Relaxed point defects in CoNi2 (Immm)

Each is one defect in a periodic cell, named by the atoms that it adds and removes. Nearby atoms may have rearranged, and its site needn't be the most stable one. Unless it was free, the lattice is the bulk crystal's, which may come from another functional.

One Co vacancy (Co23Ni48, net moment 76.4 μB), relaxed in r2SCAN:
71
Lattice="-7.3329 7.0502 0 -7.3329 -7.0502 0 0 -7.0502 7.3539" pbc="T T T"
Co -9.771 -3.527 0
Co -7.333 -3.544 0
Co -4.894 -3.527 0
Co -12.258 0 0
Co -9.81 0 0
Co -7.333 0 0
Co -4.856 0 0
Co -2.408 0 0
Co -9.771 3.527 0
Co -7.333 3.544 0
Co -4.894 3.527 0
Ni -8.549 -5.303 1.214
Ni -6.117 -5.303 1.214
Ni -11.003 -1.763 1.221
Ni -8.555 -1.76 1.221
Ni -6.11 -1.76 1.221
Ni -3.663 -1.763 1.221
Ni -13.45 -1.747 1.214
Ni -1.216 -1.747 1.214
Ni -11.003 1.763 1.221
Ni -8.555 1.76 1.221
Ni -6.11 1.76 1.221
Ni -3.663 1.763 1.221
Ni -9.764 -7.05 2.449
Ni -7.333 -7.05 2.438
Ni -4.901 -7.05 2.449
Ni -12.226 -3.522 2.452
Ni -9.773 -3.529 2.452
Ni -7.333 -3.53 2.452
Ni -4.893 -3.529 2.452
Ni -2.44 -3.522 2.452
Ni -9.778 0 2.456
Ni -7.333 0 2.467
Ni -4.888 0 2.456
Ni -7.333 3.53 2.452
Co -8.554 -8.811 3.673
Co -6.112 -8.811 3.673
Co -10.999 -5.282 3.677
Co -8.554 -5.289 3.673
Co -6.112 -5.289 3.673
Co -3.666 -5.282 3.677
Co -10.999 -1.768 3.677
Co -8.554 -1.761 3.681
Co -6.112 -1.761 3.681
Co -3.666 -1.768 3.677
Co -8.554 1.761 3.681
Co -6.112 1.761 3.681
Ni -7.333 -10.581 4.902
Ni -9.778 -7.05 4.898
Ni -7.333 -7.05 4.887
Ni -4.888 -7.05 4.898
Ni -12.226 -3.529 4.901
Ni -9.773 -3.522 4.901
Ni -7.333 -3.52 4.902
Ni -4.893 -3.522 4.901
Ni -2.44 -3.529 4.901
Ni -9.764 0 4.905
Ni -7.333 0 4.916
Ni -4.901 0 4.905
Ni -11.003 -8.813 6.133
Ni -8.555 -8.81 6.133
Ni -6.11 -8.81 6.133
Ni -3.663 -8.813 6.133
Ni -13.45 -5.303 6.14
Ni -11.003 -5.288 6.133
Ni -8.555 -5.29 6.133
Ni -6.11 -5.29 6.133
Ni -3.663 -5.288 6.133
Ni -1.216 -5.303 6.14
Ni -8.549 -1.747 6.14
Ni -6.117 -1.747 6.14

One Ni vacancy (Co24Ni47, net moment 78.2 μB), relaxed in r2SCAN:
71
Lattice="-7.3329 7.0502 0 -7.3329 -7.0502 0 0 -7.0502 7.3539" pbc="T T T"
Co -7.333 -7.05 0.014
Co -9.773 -3.531 0.005
Co -7.333 -3.526 0.002
Co -4.893 -3.531 0.005
Co -12.228 0 0.012
Co -2.438 0 0.012
Co -9.773 3.531 0.005
Co -7.333 3.526 0.002
Co -4.893 3.531 0.005
Ni -8.54 -5.313 1.234
Ni -6.126 -5.313 1.234
Ni -11.006 -1.761 1.227
Ni -8.555 -1.758 1.22
Ni -6.111 -1.758 1.22
Ni -3.66 -1.761 1.227
Ni -13.459 -1.737 1.234
Ni -1.207 -1.737 1.234
Ni -11.006 1.761 1.227
Ni -8.555 1.758 1.22
Ni -6.111 1.758 1.22
Ni -3.66 1.761 1.227
Ni -7.333 -3.53 2.447
Ni -7.333 3.53 2.447
Ni -9.751 -7.05 2.455
Ni -4.914 -7.05 2.455
Ni -12.223 -3.524 2.457
Ni -9.776 -3.526 2.457
Ni -4.89 -3.526 2.457
Ni -2.443 -3.524 2.457
Ni -9.788 0 2.459
Ni -7.333 0 2.457
Ni -4.878 0 2.459
Co -8.551 -8.795 3.659
Co -6.115 -8.795 3.659
Co -11 -5.287 3.682
Co -8.551 -5.305 3.659
Co -6.115 -5.305 3.659
Co -3.666 -5.287 3.682
Co -10.999 -1.763 3.682
Co -8.554 -1.763 3.677
Co -6.111 -1.763 3.677
Co -3.667 -1.763 3.682
Co -8.554 1.763 3.677
Co -6.111 1.763 3.677
Ni -7.333 -7.05 4.842
Ni -7.333 -10.569 4.892
Ni -9.777 -7.05 4.894
Ni -4.889 -7.05 4.894
Ni -2.445 -7.05 4.901
Ni -12.224 -3.521 4.898
Ni -9.774 -3.529 4.898
Ni -7.333 -3.532 4.892
Ni -4.892 -3.529 4.898
Ni -2.441 -3.521 4.898
Ni -7.333 0 4.917
Ni -4.888 0 4.901
Ni -10.998 -8.813 6.137
Ni -8.554 -8.808 6.127
Ni -6.112 -8.808 6.127
Ni -3.667 -8.813 6.137
Ni -13.445 -5.286 6.137
Ni -10.998 -5.288 6.137
Ni -8.554 -5.293 6.127
Ni -6.112 -5.293 6.127
Ni -3.667 -5.288 6.137
Ni -1.22 -5.286 6.137
Ni -8.553 -1.764 6.137
Ni -6.112 -1.764 6.137
Co -7.333 -7.05 7.34
Co -9.78 -7.05 7.353
Co -4.886 -7.05 7.353
